Relaxed structures: amorphous SiO2/HfO2 with an oxide layer of 50% Lu and 50% Zr

Each slab has the added oxide between SiO2 below and HfO2 above. Learned potentials melted, quenched and relaxed it. DFT then relaxed only its middle, for up to 12 steps.

A slab (Hf24Lu4O110Si24Zr4), relaxed in r2SCAN:
166
Lattice="10.5 0 0 0 10.5 0 0 0 29" pbc="T T F"
O 3.78 10.468 5.127
O 1.109 0.936 5.206
O 9.047 0.356 5.416
O 6.567 9.819 5.386
O 8.426 7.992 5.544
Si 2.573 0.771 5.886
Si 8.095 9.594 5.918
Si 10.237 1.318 6.041
O 6.473 6.124 6.043
O 10.096 2.97 6.051
Si 5.128 10.182 6.051
O 3.135 2.263 6.225
O 8.878 5.301 6.29
Si 7.968 6.648 6.4
O 5.051 3.951 6.57
O 5.435 1.147 6.733
O 4.681 8.892 6.936
Si 4.541 2.48 7.021
Si 9.962 4.317 7.013
Si 5.628 5.337 7.193
O 0.673 5.413 7.292
O 2.347 10.496 7.322
O 8.275 9.634 7.531
O 10.433 0.871 7.595
O 2.32 7.533 7.711
O 4.578 6.407 7.801
Si 3.906 7.888 7.95
O 7.896 7.128 7.969
Si 0.96 6.769 8.186
O 10.276 7.886 8.174
Si 1.273 0.52 8.426
O 6.603 4.826 8.392
O 9.624 3.639 8.46
Si 8.754 8.41 8.482
O 4.354 2.448 8.627
O 1.885 1.8 9.19
O 3.961 8.437 9.453
O 0.906 9.95 9.563
Si 3.19 2.627 9.71
O 2.715 4.189 9.704
O 1.21 6.308 9.768
Si 9.394 3.739 10.031
Si 6.712 4.962 10.048
O 8.445 8.735 9.992
O 8.305 4.86 10.366
O 8.957 2.281 10.602
Si 1.602 4.952 10.58
O 5.928 3.713 10.672
O 0.26 4.079 10.779
O 6.269 6.289 10.937
Si 3.795 8.489 11.047
O 3.74 2.209 11.152
Si 1.067 9.919 11.163
O 2.343 9.036 11.525
Si 8.62 9.282 11.475
O 7.757 0.212 11.583
O 4.95 9.466 11.563
O 1.152 0.939 11.749
O 3.974 7.04 11.762
O 10.195 9.335 11.818
Si 8.331 1.706 11.95
O 2.125 4.982 12.128
Si 5.394 6.458 12.325
Zr 5.146 2.993 12.361
O 7.862 8.472 12.608
O 7.318 2.63 12.764
O 5.335 5.007 13.071
Si 0.532 1.388 13.167
O 9.404 1.366 13.156
Zr 5.954 9.764 13.197
O 5.406 1.203 13.441
O 0.845 2.943 13.477
Si 2.068 4.048 13.453
O 5.775 7.503 13.604
O 3.412 3.175 13.675
O 1.044 0.299 14.225
O 8.057 5.684 14.441
O 7.486 10.153 14.643
O 1.547 5.032 14.667
Lu 8.188 7.81 14.659
O 4.645 9.703 14.795
Zr 7.454 1.717 14.891
O 5.909 2.954 15.195
Lu 6.168 5.064 15.219
Lu 4.117 1.67 15.306
Lu 9.841 4.907 15.273
O 4.202 6.161 15.547
O 8.658 3.161 15.586
Si 1.263 10.072 15.656
Zr 4.878 8.014 15.752
O 1.71 8.509 15.8
O 9.703 6.993 15.988
O 6.749 7.419 16.216
O 2.517 0.408 16.275
O 3.309 3.345 16.261
Hf 2.615 5.243 16.463
O 10.375 10.027 16.512
O 7.357 1.37 17
O 9.425 4.891 17.437
O 6.811 4.952 17.449
Hf 0.409 8.071 17.442
O 1.29 3.916 17.467
O 4.575 8.702 17.617
O 4.497 1.447 17.705
O 9.745 1.767 17.729
Hf 8.298 3.201 17.744
O 1.466 6.368 17.727
Hf 8.237 6.575 17.789
O 8.818 8.533 17.78
Hf 8.671 10.492 17.939
O 3.915 4.985 18.07
Hf 3.11 10.143 18.132
Hf 3.045 3.01 18.305
O 1.622 9.051 18.624
O 2.104 1.235 18.782
O 6.88 10.204 19.047
Hf 0.446 4.992 19.067
O 6.914 3.074 19.195
Hf 5.498 5.117 19.221
O 6.861 6.869 19.201
Hf 5.777 1.447 19.276
O 9.702 6.644 19.282
Hf 0.344 1.829 19.397
Hf 5.657 8.479 19.386
O 9.539 3.48 19.621
O 9.591 0.157 19.695
O 4.47 3.236 19.78
O 1.672 3.497 19.814
O 4.456 6.866 19.805
O 4.361 10.257 19.776
O 0.283 1.612 21.402
O 5.536 1.612 21.408
O 0.286 5.108 21.401
O 5.535 5.113 21.409
O 0.285 8.609 21.402
O 5.538 8.609 21.407
O 3.01 1.615 21.604
O 8.256 1.613 21.596
O 3.008 5.115 21.603
O 8.258 5.115 21.595
O 3.008 8.616 21.604
O 8.26 8.613 21.596
Hf 4.124 3.366 21.893
Hf 9.372 3.364 21.882
Hf 4.122 6.867 21.895
Hf 9.374 6.864 21.883
Hf 4.124 10.365 21.896
Hf 9.373 10.365 21.884
Hf 1.537 1.613 22.989
Hf 6.79 1.611 22.99
Hf 1.536 5.111 22.989
Hf 6.791 5.114 22.99
Hf 1.535 8.613 22.99
Hf 6.792 8.61 22.99
O 0.243 3.364 23.357
O 2.684 3.364 23.417
O 5.496 3.366 23.365
O 7.937 3.364 23.409
O 0.242 6.864 23.357
O 2.682 6.864 23.418
O 5.496 6.868 23.364
O 7.939 6.862 23.413
O 0.244 10.363 23.357
O 2.683 10.364 23.419
O 5.498 10.363 23.365
O 7.939 10.362 23.412

A slab (Hf24Lu4O110Si24Zr4), relaxed in r2SCAN:
166
Lattice="10.5 0 0 0 10.5 0 0 0 29" pbc="T T F"
O 0.8 4.905 5.184
O 2.121 7.28 5.168
O 0.813 2.128 5.529
O 10.127 7.461 5.539
O 3.674 9.359 5.473
O 4.831 1.484 5.577
O 3.021 3.514 5.645
Si 0.868 6.426 5.752
O 6.137 9.443 5.808
Si 1.425 3.586 5.932
O 0.05 10.174 5.942
Si 3.241 7.932 6.14
Si 4.831 10.38 6.051
Si 4.372 2.923 6.333
O 5.405 4.219 6.318
O 4.287 6.705 6.324
Si 9.913 8.779 6.492
O 6.742 6.724 6.561
Si 0.687 0.964 6.679
O 8.355 8.876 6.722
Si 6.857 8.357 6.804
Si 5.452 5.758 6.931
O 2.126 0.716 7.422
O 1.055 6.288 7.37
O 1.073 3.748 7.508
O 4.603 10.493 7.644
O 2.691 8.242 7.657
O 10.264 1.556 7.903
O 4.023 2.496 7.876
O 0.096 8.623 7.955
Si 3.498 0.993 8.274
Si 1.317 7.613 8.26
O 6.269 8.581 8.29
O 5.309 5.519 8.538
Si 0.381 2.865 8.662
O 7.537 4.756 9.449
O 9.804 3.658 9.542
O 1.552 2.534 9.747
O 3.549 0.668 9.837
O 1.312 7.188 9.816
Si 6.137 5.442 9.879
Si 6.6 8.517 9.86
O 8.012 9.199 10.33
O 6.531 6.981 10.404
Si 8.714 4.367 10.465
O 5.471 9.259 10.759
O 1.984 4.848 11.003
O 5.342 4.814 11.07
Si 1.996 6.497 11.125
Si 1.817 3.275 11.178
O 9.255 5.725 11.211
O 3.454 7.052 11.301
Si 3.254 0.853 11.386
O 8.114 3.427 11.649
O 3.181 2.486 11.754
O 1.947 0.158 11.918
Si 8.419 9.472 11.901
O 0.657 2.834 12.222
O 9.69 10.358 12.216
Si 5.6 9.692 12.312
O 4.526 0.44 12.397
Lu 5.01 6.406 12.438
O 1.14 6.791 12.493
Si 8.668 6.385 12.585
O 8.531 7.975 12.551
O 7.115 10.25 12.591
O 7.244 5.614 12.885
Si 7.256 3.929 12.95
Hf 0.539 1.056 13.084
O 5.825 3.308 13.124
O 5.321 8.493 13.336
O 9.616 5.934 13.838
Lu 4.322 2.196 13.911
Si 0.698 6.404 13.99
O 8.098 3.555 14.279
O 4.202 6.234 14.373
O 2.149 1.359 14.511
O 9.761 1.749 14.459
O 1.23 5.016 14.694
O 0.913 7.589 15.031
Hf 7.821 1.49 15.218
Zr 9.956 3.838 15.303
O 7.203 7.377 15.381
Zr 5.18 7.761 15.438
O 5.758 1.605 15.473
O 3.865 3.382 15.522
O 8.19 10.171 15.728
O 3.444 8.736 15.857
Lu 3.089 5.28 15.951
Si 1.656 1.411 16.091
O 0.879 2.815 16.341
O 0.918 0.002 16.354
O 8.426 2.633 16.646
Zr 1.669 8.653 16.592
O 9.38 5.14 16.713
Hf 7.996 8.52 16.703
O 4.887 6.263 16.824
Hf 4.678 2.417 17.121
O 6.007 8.864 17.139
O 2.896 1.317 17.263
O 9.972 8.229 17.537
O 1.984 6.715 17.736
O 3.514 4.24 17.831
Zr 8.085 4.039 18.07
O 5.747 0.846 18.182
O 5.985 3.573 18.202
Lu 10.485 6.107 18.407
O 9.481 0.602 18.579
Hf 5.337 5.725 18.623
O 2.412 9.205 18.585
O 9.893 3.944 18.925
O 7.31 5.756 18.862
O 7.835 8.521 18.892
Hf 5.932 9.319 19.095
Hf 2.611 0.605 19.315
O 4.67 7.632 19.321
O 1.388 2.317 19.441
Hf 9.683 9.254 19.359
O 4.024 2.301 19.594
Hf 2.647 3.868 19.555
O 7.899 2.723 19.733
Hf 2.5 7.439 19.672
Hf 9.88 2.054 19.768
Hf 6.118 1.846 19.851
O 0.519 7.768 19.851
O 1.334 5.388 19.976
O 4.091 5.26 20.149
O 4.355 10.369 20.141
O 0.767 0.052 20.195
O 7.33 0.141 20.17
O 2.529 3.798 21.711
O 6.026 3.8 21.713
O 9.528 3.795 21.715
O 2.528 9.046 21.727
O 6.027 9.048 21.727
O 9.527 9.044 21.726
O 2.529 1.072 21.915
O 6.031 1.073 21.917
O 9.529 1.067 21.919
O 2.528 6.325 21.912
O 6.033 6.324 21.917
O 9.53 6.322 21.913
Hf 0.779 5.21 22.197
Hf 4.279 5.213 22.197
Hf 7.781 5.21 22.2
Hf 0.78 10.458 22.211
Hf 4.279 10.46 22.211
Hf 7.778 10.458 22.213
Hf 2.53 2.549 23.297
Hf 6.029 2.548 23.298
Hf 9.53 2.544 23.299
Hf 2.529 7.791 23.306
Hf 6.031 7.793 23.308
Hf 9.531 7.791 23.306
O 0.78 1.4 23.729
O 4.279 1.401 23.727
O 7.779 1.399 23.732
O 0.782 3.839 23.668
O 4.275 3.84 23.668
O 7.775 3.837 23.67
O 0.778 6.644 23.728
O 4.279 6.645 23.726
O 7.784 6.644 23.731
O 0.779 9.086 23.682
O 4.278 9.086 23.682
O 7.774 9.085 23.684

A slab (Hf24Lu4O110Si24Zr4), relaxed in r2SCAN:
166
Lattice="10.5 0 0 0 10.5 0 0 0 29" pbc="T T F"
O 8.537 1.519 5.239
O 7.318 6.586 5.341
O 7.627 9.33 5.276
O 8.149 4.062 5.514
O 9.685 7.836 5.472
O 0.241 3.421 5.582
O 1.026 5.926 5.746
Si 9.214 2.897 5.899
O 5.529 4.662 5.886
Si 8.112 7.9 5.906
Si 7.677 0.293 5.97
O 2.837 4.144 6.134
Si 7.079 5.138 6.076
Si 0.442 7.311 6.324
O 6.146 0.677 6.404
Si 1.261 4.443 6.383
O 1.574 8.473 6.59
Si 4.309 4.074 6.812
O 4.557 2.524 7.124
O 8.451 0.153 7.388
O 9.367 2.627 7.496
O 7.882 7.853 7.527
Si 5.653 1.527 7.723
O 7.405 5.312 7.668
O 10.353 6.924 7.775
O 3.285 7.091 7.888
O 0.984 4.418 8.003
Si 2.449 8.462 7.974
O 4.376 4.827 8.246
Si 8.473 1.536 8.257
O 7.002 2.208 8.326
O 3.362 9.729 8.322
Si 7.291 6.694 8.516
O 5.745 7.101 8.664
Si 4.351 6.326 8.822
O 5.271 0.64 9.01
O 1.463 8.447 9.237
Si 0.326 7.316 9.308
Si 0.738 4.46 9.609
Si 3.995 10.401 9.641
O 8.748 1.099 9.769
O 7.896 6.3 9.929
O 1.015 6.013 10.002
O 9.686 4.287 10.127
O 3.054 1.078 10.234
O 9.746 8.002 10.265
O 1.718 3.396 10.356
O 3.971 6.532 10.38
O 4.429 9.222 10.672
Si 8.566 5.202 10.908
Si 2.634 2.327 11.184
Si 8.577 0.927 11.341
O 7.42 4.18 11.443
Si 4.289 7.757 11.412
O 9.96 1.546 11.839
O 3.882 3.067 11.926
O 8.214 9.96 11.908
O 5.736 7.398 12.12
O 7.441 1.727 12.242
O 9.032 6.065 12.186
Zr 9.489 8.228 12.191
O 1.891 1.645 12.449
O 3.109 7.863 12.478
O 0.569 9.76 12.555
Si 0.532 0.883 12.825
Si 7.401 3.283 12.773
O 5.014 0.992 13.008
Si 4.523 2.513 13.342
O 0.209 7.285 13.525
O 5.987 3.351 13.604
Si 6.441 7.409 13.59
O 7.937 8.102 13.589
Zr 6.552 10.411 13.695
O 8.606 3.603 13.794
Hf 1.806 8.478 13.829
O 0.093 1.275 14.332
O 6.695 6.01 14.317
O 5.631 8.621 14.358
Lu 9.194 5.887 14.482
O 2.686 10.186 14.578
O 3.732 2.951 14.671
O 8.002 0.091 15.134
O 0.418 4.574 15.179
O 0.312 9.223 15.192
O 5.587 0.522 15.387
O 2.833 7.717 15.404
Zr 9.816 2.989 15.474
Lu 5.883 4.552 15.721
Hf 1.341 0.344 15.95
O 3.915 5.426 15.962
Lu 4.273 9.415 15.957
Lu 2.433 3.841 16.155
O 8.381 4.624 16.228
Zr 9.102 9.199 16.206
O 8.843 7.232 16.335
O 1.053 2.26 16.371
Si 3.169 6.711 16.623
Hf 6.846 0.987 16.879
O 8.648 2.042 16.928
O 5.886 2.807 17.065
O 2.853 10.425 17.207
O 1.871 6.237 17.439
O 10.488 10.213 17.402
O 6.166 5.774 17.488
O 4.21 7.586 17.523
O 7.888 9.855 17.74
Hf 8.198 5.888 17.825
O 5.359 10.181 17.914
O 3.328 3.285 18.134
O 0.144 3.34 18.581
Hf 8.809 2.631 18.842
O 7.013 1.424 19.032
Hf 5.466 3.093 19.041
O 7.531 4.145 19.025
O 9.793 5.884 18.982
O 7.12 7.67 19.034
Hf 5.356 6.726 19.073
Hf 3.468 10.239 19.09
Hf 1.022 6.732 19.327
O 2.019 8.741 19.285
Hf 6.666 9.68 19.366
Hf 0.395 10.088 19.365
O 1.925 1.01 19.522
Hf 1.848 3.172 19.499
O 4.518 1.422 19.84
O 4.827 4.905 19.797
O 4.789 8.634 19.843
O 9.659 1.155 19.902
O 1.936 5.094 19.916
O 9.991 8.394 19.865
O 5.917 3.141 21.449
O 5.915 10.152 21.448
O 0.67 3.137 21.47
O 0.668 6.641 21.473
O 5.915 6.646 21.452
O 0.669 10.143 21.471
O 3.386 6.645 21.65
O 3.388 3.144 21.653
O 8.642 3.138 21.657
O 8.643 6.642 21.66
O 3.386 10.145 21.651
O 8.642 10.141 21.655
Hf 4.505 1.395 21.932
Hf 4.504 4.895 21.933
Hf 4.503 8.396 21.931
Hf 9.76 1.39 21.952
Hf 9.757 4.89 21.955
Hf 9.758 8.393 21.954
Hf 7.165 3.139 23.038
Hf 7.165 6.643 23.039
Hf 7.165 10.143 23.037
Hf 1.924 3.141 23.052
Hf 1.924 6.642 23.052
Hf 1.924 10.143 23.053
O 0.629 1.394 23.429
O 5.873 1.399 23.409
O 0.627 4.892 23.429
O 5.872 4.897 23.406
O 0.628 8.394 23.429
O 5.873 8.402 23.402
O 3.073 1.391 23.47
O 8.315 1.389 23.471
O 3.071 4.894 23.467
O 8.311 4.889 23.47
O 3.073 8.392 23.468
O 8.313 8.393 23.472

A slab (Hf24Lu4O110Si24Zr4), relaxed in r2SCAN:
166
Lattice="10.5 0 0 0 10.5 0 0 0 29" pbc="T T F"
O 0.289 7.352 5.214
O 8.168 8.371 5.213
O 5.524 9.154 5.344
O 7.539 0.433 5.373
O 8.546 5.795 5.422
O 2.95 8.216 5.419
O 7.878 3.098 5.748
Si 9.219 7.242 5.747
Si 7.068 9.426 5.814
O 3.415 0.221 6.075
O 9.895 1.526 6.141
O 10.325 4.081 6.119
Si 1.636 7.568 6.141
Si 4.06 9.236 6.074
Si 8.265 1.59 6.25
Si 8.732 4.411 6.241
O 1.94 2.366 6.268
Si 0.412 2.685 6.684
O 2.099 6.208 6.914
Si 2.875 1.327 7.119
O 1.203 8.597 7.331
O 9.375 7.399 7.365
O 7.112 9.356 7.447
O 4.313 8.902 7.625
O 7.849 1.303 7.829
O 4.19 2.051 7.765
O 8.316 4.594 7.785
Si 10.303 8.498 8.128
O 9.588 9.929 8.078
O 1.874 0.763 8.309
O 0.317 2.795 8.313
O 5.764 4.244 8.314
O 3.12 4.274 8.339
Si 2.657 5.803 8.388
Si 8.041 10.284 8.414
Si 4.426 3.384 8.667
O 3.954 6.67 8.844
Si 7.21 4.645 8.995
Si 3.883 8.271 9.042
Si 0.946 1.676 9.3
O 1.572 6.096 9.578
O 7.304 6.155 9.621
O 10.377 8.005 9.681
O 2.463 8.534 9.829
O 7.736 9.833 9.907
O 10.247 0.85 10.033
O 7.571 3.592 10.146
O 4.986 8.832 10.059
O 4.668 2.969 10.217
Si 1.331 7.494 10.396
Lu 8.22 7.72 10.471
O 1.78 2.288 10.552
Lu 6.358 2.626 11.432
Si 9.83 0.504 11.543
Si 5.337 9.32 11.516
O 6.044 0.318 11.653
O 6.764 8.528 11.84
O 8.353 1.154 11.928
O 1.035 7.541 11.935
O 9.236 9.484 11.9
Si 1.86 1.904 12.117
Si 7.585 10.127 12.096
O 0.651 0.809 12.426
O 3.289 1.297 12.516
O 4.15 9.291 12.577
O 1.499 3.165 13.042
O 6.763 3.584 13.381
Si 3.741 0.053 13.53
O 9.513 3.747 13.708
O 7.416 9.901 13.74
Lu 0.93 8.346 13.926
O 9.014 7.53 14.005
Si 0.476 3.443 14.259
O 2.689 7.199 14.332
Si 8.01 3.703 14.376
O 5 0.508 14.468
O 2.456 10.277 14.473
Si 8.367 8.919 14.588
O 9.703 9.819 14.889
O 0.423 2.139 15.249
O 1.106 4.574 15.153
O 7.934 2.323 15.313
O 8.049 4.927 15.466
Zr 2.267 6.059 15.819
O 0.422 7.176 15.773
Zr 6.076 1.372 15.903
O 7.703 8.199 15.94
Zr 9.091 6.607 15.998
Lu 2.353 1.292 16.085
Hf 9.488 0.922 16.199
O 4.28 2.327 16.26
O 7.603 0.128 16.402
O 3.882 5.127 16.439
O 0.747 0.086 16.779
O 6.243 2.532 17.715
Hf 4.351 3.743 17.712
O 9.481 2.533 17.764
O 2.27 2.85 17.85
O 9.369 7.87 17.807
O 5.68 10.482 17.844
O 2.912 0.225 17.884
O 9.358 5.236 17.852
O 1.714 5.509 17.856
O 5.719 7.934 17.907
O 2.41 8.073 17.87
O 6.052 5.03 18.037
Hf 7.469 9.116 17.974
O 9.272 10.354 18.096
Hf 0.571 9.079 18.155
Hf 0.584 3.877 18.318
Zr 7.72 3.868 18.276
Hf 4.121 9.118 18.381
Hf 5.779 6.483 19.435
Hf 9.434 1.236 19.529
Hf 5.947 1.252 19.465
Hf 2.483 1.37 19.467
O 4.245 2.403 19.483
Hf 2.346 6.53 19.474
Hf 9.343 6.554 19.505
O 7.576 7.59 19.525
O 0.643 2.378 19.735
O 7.718 2.388 19.731
O 4.01 5.13 19.718
O 0.581 7.619 19.692
O 4.074 7.662 19.805
O 0.731 10.316 19.819
O 7.742 5.061 19.947
O 7.498 10.298 19.851
O 0.533 5.033 19.972
O 4.171 10.365 19.997
O 2.374 0.967 21.584
O 5.871 0.964 21.582
O 9.374 0.962 21.582
O 2.367 6.216 21.578
O 5.873 6.213 21.58
O 9.376 6.213 21.58
O 2.372 3.689 21.773
O 5.874 3.688 21.774
O 9.373 3.684 21.77
O 2.374 8.941 21.775
O 5.873 8.937 21.772
O 9.373 8.937 21.771
Hf 0.622 4.807 22.062
Hf 4.123 4.805 22.062
Hf 7.625 4.804 22.063
Hf 0.624 10.057 22.065
Hf 4.124 10.058 22.066
Hf 7.624 10.055 22.065
Hf 2.372 2.222 23.167
Hf 5.873 2.22 23.165
Hf 9.373 2.22 23.165
Hf 2.372 7.47 23.163
Hf 5.872 7.47 23.162
Hf 9.373 7.469 23.163
O 0.623 0.929 23.538
O 4.124 0.93 23.539
O 7.623 0.928 23.534
O 0.623 6.178 23.536
O 4.119 6.18 23.529
O 7.625 6.178 23.532
O 0.621 3.371 23.591
O 4.122 3.372 23.592
O 7.624 3.371 23.593
O 0.622 8.621 23.592
O 4.123 8.62 23.592
O 7.622 8.62 23.591

A slab (Hf24Lu4O110Si24Zr4), relaxed in r2SCAN:
166
Lattice="10.5 0 0 0 10.5 0 0 0 29" pbc="T T F"
O 8.62 4.161 5.286
O 0.747 5.16 5.444
O 5.714 4.137 5.478
O 2.702 7.331 5.571
O 5.277 7.773 5.758
O 3.892 2.138 5.906
O 7.341 6.293 5.895
Si 7.195 4.681 5.956
Si 10.064 4.243 6.106
O 3.81 9.864 6.083
O 3.202 4.806 6.194
Si 2.022 5.938 6.161
Si 4.367 3.67 6.329
Si 3.845 8.242 6.326
O 0.061 2.708 6.455
O 7.486 8.92 6.544
Si 6.628 7.547 6.612
O 9.301 0.423 6.724
Si 3.911 0.792 6.864
Si 8.727 9.537 7.375
O 7.202 4.192 7.494
O 1.394 6.51 7.543
O 9.757 8.275 7.457
Si 9.943 1.676 7.579
O 9.688 4.899 7.557
O 2.667 0.768 7.875
O 5.21 1.019 7.86
O 4.679 3.568 7.918
O 3.847 7.892 7.93
O 6.277 7.185 8.179
Si 0.535 7.675 8.264
Si 8.517 4.153 8.414
O 8.979 2.593 8.531
O 1.433 8.998 8.508
O 0.371 0.977 8.71
Si 5.148 2.332 8.847
O 8.257 10.079 8.826
Si 1.675 0.043 8.912
Si 4.896 7.31 9.036
O 10.469 6.9 9.535
O 3.832 2.111 9.812
O 8.52 4.963 9.802
O 6.292 2.826 9.886
O 5.75 8.632 9.943
O 4.174 6.318 10.025
O 8.053 7.524 10.05
Si 7.413 9.03 10.033
Si 9.141 6.387 10.273
O 2.174 10.447 10.437
O 2.728 4.334 10.866
Si 3.312 2.839 11.141
Si 3.129 5.865 11.184
O 1.81 6.785 11.338
Si 6.187 3.263 11.485
O 7.951 9.609 11.455
O 9.664 6.241 11.812
Si 1.77 0.444 11.921
O 2.127 2.056 11.914
O 6.539 4.77 11.859
O 4.654 2.978 12.056
O 0.244 0.064 12.229
O 7.146 2.201 12.235
Si 0.615 6.605 12.46
O 3.892 5.94 12.618
Zr 9.254 9.522 13.037
O 2.77 10.311 13.047
O 0.371 7.952 13.33
O 5.953 0.083 13.392
Lu 6.066 6.033 13.417
Si 7.062 1.287 13.542
O 1.167 5.448 13.458
O 7.283 8.16 13.786
O 8.459 0.615 13.898
O 4.809 8.107 14.114
Si 6.055 9.17 14.154
Hf 2.949 5.177 14.288
Si 2.693 0.143 14.641
O 4.852 4.663 14.649
O 7.719 5.514 14.747
O 6.703 2.297 14.81
O 1.238 0.841 14.879
O 9.779 3.138 15.007
O 3.832 1.093 15.232
O 9.377 8.994 15.158
O 2.637 9.199 15.445
Hf 7.981 3.773 15.546
Lu 0.682 8.115 15.564
O 2.514 3.742 15.671
O 2.713 6.475 15.812
O 6.087 9.52 15.783
Zr 0.833 2.487 15.863
Lu 4.799 2.846 15.876
Lu 8.034 7.449 15.871
Zr 4.234 7.993 16.091
O 9.975 6.486 16.353
O 5.864 6.809 16.389
O 6.479 3.926 16.884
O 0.428 1.437 17.539
O 8.83 3.75 17.491
Hf 2.534 5.163 17.565
O 0.417 9.106 17.612
O 0.892 3.97 17.675
O 4.195 4.049 17.736
O 7.907 9.028 17.74
O 4.44 9.217 17.702
Hf 6.158 10.361 17.691
O 7.738 1.188 17.963
O 5.106 1.537 18
Hf 5.871 5.501 17.966
O 7.852 6.222 17.969
Zr 9.524 0.078 18.131
Hf 9.832 5.493 18.091
O 3.954 6.621 18.138
O 1.273 6.464 18.41
Hf 8.05 2.887 19.153
Hf 0.87 2.638 19.311
Hf 4.163 2.746 19.334
Hf 0.776 8.163 19.324
O 2.557 1.622 19.394
Hf 7.842 7.82 19.377
Hf 4.425 8.155 19.391
O 9.608 1.572 19.632
O 6.05 6.856 19.594
O 9.621 6.899 19.591
O 6.19 3.899 19.664
O 2.585 4.188 19.711
O 6.105 9.48 19.68
O 9.637 4.14 19.806
O 2.596 8.947 19.817
O 9.578 9.411 19.82
O 0.856 2.942 21.44
O 4.355 2.947 21.437
O 7.863 2.942 21.439
O 0.86 8.191 21.447
O 4.359 8.196 21.445
O 7.868 8.191 21.448
O 0.855 0.219 21.643
O 4.357 0.221 21.637
O 7.86 0.217 21.641
O 0.858 5.47 21.64
O 4.359 5.474 21.632
O 7.86 5.47 21.637
Hf 2.609 4.359 21.921
Hf 6.108 4.36 21.92
Hf 9.609 4.357 21.925
Hf 2.606 9.608 21.93
Hf 6.107 9.608 21.929
Hf 9.609 9.605 21.934
Hf 0.856 1.697 23.027
Hf 4.356 1.697 23.021
Hf 7.857 1.694 23.026
Hf 0.859 6.942 23.032
Hf 4.361 6.943 23.027
Hf 7.862 6.941 23.031
O 6.105 0.551 23.45
O 2.606 2.992 23.396
O 6.105 2.991 23.392
O 9.607 2.99 23.401
O 2.612 5.797 23.449
O 6.109 5.797 23.448
O 2.608 8.239 23.404
O 6.11 8.239 23.401
O 9.612 8.238 23.41
O 9.606 0.549 23.456
O 2.607 0.551 23.452
O 9.608 5.795 23.453
